Relaxed structures from a DFT study of interstitial H in amorphous In-Ga oxide (In:Ga = 3:1)

They can include metastable forms and reference structures, such as a clean host or a free molecule. Learned potentials proposed many of the starting structures, and made any amorphous part.

A periodic cell (Ga18HIn54O108, charge -1), relaxed in HSE06:
181
Lattice="13.3473 0 0 0 13.3473 0 0 0 13.3473" pbc="T T T"
In 10.164 4.401 0.005
In 8.53 12.111 0.126
O 3.667 4.811 0.211
O 10.277 0.213 0.336
In 7.973 6.996 0.295
Ga 5.56 5.126 0.468
O 7.33 0.555 0.602
O 4.34 0.632 0.804
In 3.792 2.688 0.832
In 0.127 11.209 0.847
O 1.876 1.66 0.877
In 10.426 9.738 0.904
O 5.815 3.365 0.954
In 1.803 5.69 1.035
In 2.893 9.356 1.007
O 6.97 11.026 1.204
O 9.443 5.973 1.28
O 0.033 6.816 1.319
O 11.556 3.859 1.456
O 6.32 6.434 1.53
In 0.056 2.486 1.61
In 2.588 13.173 1.722
O 8.936 8.575 1.778
In 7.438 2.296 1.913
O 4.898 9.219 1.946
O 9.598 11.534 1.908
O 3.19 11.177 2.029
O 12.092 10.037 2.158
Ga 10.423 13.294 2.245
O 0.964 4.335 2.435
O 3.335 6.404 2.444
O 11.87 1.267 2.467
O 0.777 12.17 2.565
H 3.731 5.57 2.749
O 1.715 8.85 2.668
O 9.126 1.163 2.817
In 12.425 5.313 2.841
Ga 9.576 7.097 2.765
In 13.019 8.248 2.931
In 8.074 10.336 2.899
O 3.644 3.056 2.971
O 8.442 3.813 3.012
In 5.075 11.159 3.018
In 5.562 7.547 3.1
O 11.318 7.072 3.198
In 10.365 2.775 3.257
O 1.063 1.786 3.451
O 3.9 13.303 3.503
O 6.333 1.627 3.626
O 11.389 12.442 3.731
Ga 4.523 1.689 3.783
In 1.848 10.734 3.843
O 6.836 11.792 3.819
In 13.163 0.263 3.943
O 6.852 8.972 3.926
Ga 7.571 5.105 3.996
Ga 11.472 10.655 3.961
O 5.791 5.595 4.104
O 8.422 6.756 4.117
In 1.952 3.476 4.245
O 11.828 3.85 4.192
In 2.389 7.228 4.185
O 0.394 6.619 4.258
O 9.748 9.984 4.269
O 12.927 9.685 4.614
O 3.846 10.882 4.761
In 7.086 0.173 4.941
O 4.292 7.772 4.881
O 2.731 5.303 5.181
O 1.483 12.448 5.155
O 2.063 9.093 5.293
O 3.875 1.726 5.579
O 10.115 2.169 5.566
In 3.578 12.864 5.646
O 7.975 4.554 5.692
In 7.543 8.19 5.694
Ga 9.359 10.946 5.795
O 8.799 12.682 5.792
O 12.496 0.813 5.869
In 4.718 5.733 5.921
Ga 3.965 9.379 5.853
O 0.741 3.555 6.084
Ga 8.593 2.946 6.173
In 12.008 3.079 6.162
In 0.37 5.724 6.208
Ga 0.491 9.191 6.224
O 5.577 12.803 6.314
O 11.055 11.28 6.354
O 7.197 1.764 6.451
O 5.755 9.545 6.526
In 10.635 0.151 6.552
O 11.694 5.339 6.57
O 6.347 6.889 6.832
O 8.314 9.916 6.869
In 0.505 12.701 6.967
In 5.025 2.253 7.196
O 9.018 7.117 7.181
O 0.368 7.642 7.17
O 5.481 4.289 7.4
O 0.364 10.573 7.389
Ga 10.762 6.531 7.539
In 6.487 11.29 7.474
In 7.721 5.431 7.582
O 3.409 9.327 7.665
O 3.887 6.506 7.789
O 2.706 12.374 7.798
O 8.748 3.531 7.961
O 1.016 1.094 8.062
O 11.241 8.297 8.142
O 0.981 5.204 8.165
In 5.237 8.285 8.193
In 11.822 10.671 8.246
O 12.145 12.747 8.245
O 9.696 0.749 8.342
O 11.921 2.699 8.291
In 1.332 3.181 8.28
In 7.801 1.499 8.56
O 3.253 2.256 8.64
In 9.058 8.835 8.597
Ga 2.327 6.271 8.723
Ga 3.267 10.817 8.737
O 5.818 1.438 8.905
O 7.455 12.518 8.945
O 5.071 11.087 9.049
Ga 2.501 0.439 9.078
O 10.414 5.58 9.149
In 13.093 7.991 9.229
O 7.056 8.814 9.157
In 5.034 5.259 9.296
In 10.371 3.472 9.435
O 10.053 10.67 9.401
In 12.683 1.013 9.469
O 7.155 5.792 9.592
O 1.692 7.609 9.754
In 9.515 12.632 9.823
O 3.039 4.976 9.888
O 4.8 7.451 10.172
O 12.713 9.929 10.169
O 0.547 2.672 10.336
O 2.478 10.299 10.321
In 5.77 12.605 10.303
O 3.749 0.143 10.407
O 8.553 2.667 10.401
O 1.033 13.201 10.423
In 4.577 2.12 10.517
O 9.572 8.107 10.511
O 5.572 3.887 10.745
Ga 10.499 6.516 10.744
O 11.132 0.447 10.764
In 6.853 7.571 10.788
O 12.317 6.938 10.91
In 3.059 8.329 11.112
In 7.57 4.385 11.246
In 10.833 9.687 11.222
In 0.901 11.226 11.312
O 11.213 3.778 11.486
O 8.433 12.933 11.523
O 6.08 1.059 11.624
Ga 12.923 3.261 11.798
In 2.481 4.588 11.757
O 9.282 5.715 11.898
O 3.107 2.537 11.996
In 8.185 1.497 12.145
In 1.676 0.949 12.173
O 5.694 11.772 12.263
O 6.58 5.823 12.398
Ga 11.653 0.174 12.497
O 1.969 6.837 12.496
O 7.22 8.552 12.523
O 12.415 11.802 12.514
O 9.588 10.573 12.573
In 13.335 7.668 12.693
O 4.048 9.081 12.702
O 12.922 1.587 12.782
O 0.73 4.28 12.83
O 11.538 8.641 12.907
O 1.056 9.616 13.093
O 1.688 12.393 13.117
Ga 5.704 0.041 13.162
O 8.433 3.229 13.219
In 5.847 9.895 13.28
